Relaxed structures: Fm-3m CsF(100) on Cmce Ba2PdF6(100)

2 cells of CsF(100) on 1 of Ba2PdF6(100), with [010] along [001]; the film is strained by +3.2% and +3.2% in the plane and −1.1% along its normal. The learned potential PET-MAD placed the film on the substrate, for up to three pairs of terminations. DFT then relaxed up to 6 Å on each side of the interface, with the rest of the substrate held and the rest of the film rigid, and the same atoms of each slab alone.

The interface (12 Ba, 14 Cs, 50 F and 6 Pd atoms), relaxed in r2SCAN+rVV10:
82
Lattice="6.1398 0 0 0 6.141 0 0 0 57.6" pbc="T T F"
F 1.495 1.486 6.608
F 4.655 4.646 6.612
Ba 0.005 3.067 7.831
Ba 3.072 6.137 7.83
F 5.14 1 9.177
F 2.086 2.078 9.234
F 4.071 4.059 9.24
F 1.003 5.144 9.171
Pd 0.001 0 10.585
Pd 3.074 3.067 10.615
F 5.154 0.982 12
F 2.084 2.089 12
F 4.056 4.052 12
F 0.986 5.159 12
Ba 3.07 0 13.33
Ba 0 3.071 13.33
F 1.535 1.502 14.859
F 4.605 1.568 14.859
F 1.535 4.573 14.859
F 4.605 4.639 14.859
Ba 0 0 16.388
Ba 3.07 3.071 16.388
F 4.056 0.982 17.718
F 0.986 2.089 17.718
F 5.154 4.052 17.718
F 2.084 5.159 17.718
Pd 3.07 0 19.122
Pd 0 3.071 19.122
F 4.056 0.982 20.525
F 0.986 2.089 20.525
F 5.154 4.052 20.525
F 2.084 5.159 20.525
Ba 0 0 21.855
Ba 3.07 3.071 21.855
F 1.535 1.502 23.384
F 4.605 1.568 23.384
F 1.535 4.573 23.384
F 4.605 4.639 23.384
Ba 3.07 0 24.913
Ba 0 3.071 24.913
F 2.412 2.414 25.88
F 5.168 0.996 26.233
F 0.991 5.179 26.23
F 4.298 4.296 26.518
Pd 0.067 0.073 27.625
Pd 3.115 3.119 27.584
F 1.924 1.932 28.585
F 5.244 1.177 28.968
F 1.174 5.249 28.966
F 3.787 3.793 29.335
Ba 3.22 0.148 30.254
Ba 0.142 3.226 30.253
F 5.383 5.39 31.086
F 1.934 1.94 31.372
F 3.277 0.067 33.059
F 0.062 3.284 33.06
Cs 0.314 0.32 33.346
Cs 3.334 3.34 33.304
Cs 3.297 0.208 36.143
Cs 0.208 3.298 36.143
F 3.258 3.258 36.2
F 0.207 0.207 36.251
Cs 0.21 0.205 39.107
F 3.28 0.205 39.107
F 0.21 3.275 39.107
Cs 3.28 3.275 39.107
F 0.21 0.205 42.048
Cs 3.28 0.205 42.048
Cs 0.21 3.275 42.048
F 3.28 3.275 42.048
Cs 0.21 0.205 44.989
F 3.28 0.205 44.989
F 0.21 3.275 44.989
Cs 3.28 3.275 44.989
Cs 3.29 0.214 47.938
Cs 0.22 3.284 47.938
F 0.2 0.206 47.989
F 3.269 3.276 47.989
F 3.275 0.202 50.809
F 0.205 3.273 50.809
Cs 0.209 0.205 50.899
Cs 3.279 3.276 50.899

The strained slab of Fm-3m CsF(100) alone (14 Cs and 14 F atoms), relaxed in r2SCAN+rVV10:
28
Lattice="6.1398 0 0 0 6.141 0 0 0 32" pbc="T T F"
Cs 0.224 0.215 7.147
Cs 3.297 3.29 7.128
F 3.275 0.214 7.229
F 0.212 3.28 7.229
F 3.257 3.267 10.049
F 0.193 0.201 10.059
Cs 3.274 0.194 10.116
Cs 0.203 3.269 10.117
Cs 0.204 0.183 13.08
F 3.274 0.183 13.08
F 0.204 3.254 13.08
Cs 3.274 3.254 13.08
F 0.204 0.183 16.021
Cs 3.274 0.183 16.021
Cs 0.204 3.254 16.021
F 3.274 3.254 16.021
Cs 0.204 0.183 18.962
F 3.274 0.183 18.962
F 0.204 3.254 18.962
Cs 3.274 3.254 18.962
Cs 3.283 0.192 21.912
Cs 0.214 3.263 21.912
F 0.193 0.184 21.963
F 3.263 3.254 21.963
F 3.269 0.18 24.782
F 0.199 3.251 24.782
Cs 0.203 0.183 24.872
Cs 3.273 3.254 24.872
